Relaxed surfaces of Ba2BiCdO6 (P1)

Miller indices refer to the conventional cell with roughly a = 6.0 Å, b = 6.0 Å, c = 8.6 Å, alpha = 90.0°, beta = 90.0°, gamma = 90.0°. A slab's termination, or an adsorbate's site, needn't be the most stable one. Unless it was free, the lattice is the bulk crystal's, which may come from another functional.

A (001) slab (8 Ba, 4 Bi, 4 Cd and 24 O atoms), relaxed in r2SCAN with the first 20 atoms held:
40
Lattice="6.1129 0 0 0.0941 6.1214 0 0 0 32.4213" pbc="T T F"
Ba 0.259 3.368 13.335
Ba 3.282 0.333 13.37
O 2.992 3.377 13.492
O 0.661 0.675 13.581
O 5.224 4.741 15.351
Bi 0.155 0.298 15.497
O 4.616 1.523 15.498
Cd 3.406 3.547 15.682
O 1.911 5.291 15.934
O 1.361 1.925 16.487
O 0.562 1.142 17.568
Ba 3.321 0.627 17.876
O 3.761 3.829 17.853
Ba 0.383 3.814 17.996
O 2.147 2.244 19.782
O 1.919 5.209 19.785
Cd 0.43 0.797 19.999
Bi 3.504 3.815 19.952
O 4.933 5.415 20.043
O 5.089 2.45 20.144
O 0.885 0.839 8.275
O 5.994 0.243 9.039
O 3.615 3.487 9.298
Ba 3.271 0.269 9.443
Ba 0.206 3.272 9.425
O 1.885 1.828 11.123
O 1.736 4.784 11.156
Cd 0.218 0.315 11.406
Bi 3.304 3.387 11.355
O 4.842 1.956 11.496
O 4.74 4.949 11.583
Ba 3.499 0.84 21.989
O 3.208 3.724 22.03
Ba 0.473 3.852 22.004
O 0.861 1.167 22.276
O 5.165 5.473 23.636
O 4.985 2.326 24.063
Bi 0.335 0.708 24.197
Cd 3.67 4.015 24.168
O 2.013 5.362 24.184

A (001) slab (16 Ba, 8 Bi, 8 Cd and 48 O atoms), relaxed in r2SCAN with the first 40 atoms held:
80
Lattice="6.1221 0 0 -0.188 12.2244 0 0 0 32.975" pbc="T T F"
Ba 0.29 2.835 13.924
Ba 3.278 5.905 13.888
Ba 0.196 8.948 13.924
Ba 3.184 12.017 13.888
O 3.329 3.173 14.045
O 3.235 9.285 14.045
O 0.591 5.462 14.135
O 0.497 11.574 14.135
O 4.727 0.962 15.904
O 4.633 7.074 15.904
O 1.5 1.52 16.052
Bi 0.206 5.962 16.05
O 1.406 7.632 16.052
Bi 0.112 12.074 16.05
Cd 3.505 2.761 16.236
Cd 3.411 8.873 16.236
O 5.225 4.283 16.487
O 5.131 10.395 16.487
O 1.851 4.781 17.041
O 1.757 10.893 17.041
O 1.056 5.568 18.122
O 0.962 11.68 18.122
O 3.792 2.411 18.407
Ba 0.584 2.802 18.43
O 3.698 8.523 18.407
Ba 0.49 8.914 18.43
Ba 3.725 5.788 18.55
Ba 3.631 11.901 18.55
O 2.183 4 20.336
O 5.144 4.274 20.339
O 2.089 10.112 20.336
O 5.05 10.386 20.339
Bi 3.774 2.667 20.505
Bi 3.68 8.779 20.505
O 5.397 1.263 20.597
Cd 0.71 5.695 20.553
O 5.303 7.376 20.597
Cd 0.616 11.807 20.553
O 2.434 1.061 20.697
O 2.34 7.174 20.697
O 0.74 11.512 8.815
O 0.707 5.233 8.87
O 3.752 9.629 8.906
O 0.132 0.105 9.624
O 0.047 6.236 9.6
O 3.309 8.551 9.718
O 3.466 2.693 9.847
Ba 0.09 9.05 9.821
Ba 3.211 5.753 9.93
Ba 3.182 12.091 9.902
Ba 0.236 2.837 10.006
O 1.671 10.316 11.617
O 1.761 4.245 11.704
O 4.612 10.536 11.701
O 4.731 4.445 11.78
Bi 3.351 2.853 11.924
Cd 0.239 5.918 11.931
Cd 0.153 11.99 11.94
O 1.944 1.297 12.037
O 1.95 7.345 11.952
Bi 3.258 8.969 11.963
O 4.926 1.428 12.124
O 4.87 7.602 12.108
Ba 3.806 5.534 22.425
O 3.79 2.876 22.545
Ba 0.619 8.753 22.498
Ba 3.646 11.872 22.484
Ba 0.724 2.688 22.59
O 3.691 9.165 22.603
O 1.157 5.431 22.952
O 0.904 11.382 22.969
O 5.161 7.117 24.085
O 5.293 0.801 24.395
Cd 3.449 8.138 24.536
O 2.098 1.496 24.58
O 5.17 4.225 24.625
Cd 3.968 2.499 24.744
Bi 0.468 5.866 24.858
Bi 0.711 12.078 24.913
O 1.503 7.872 24.967
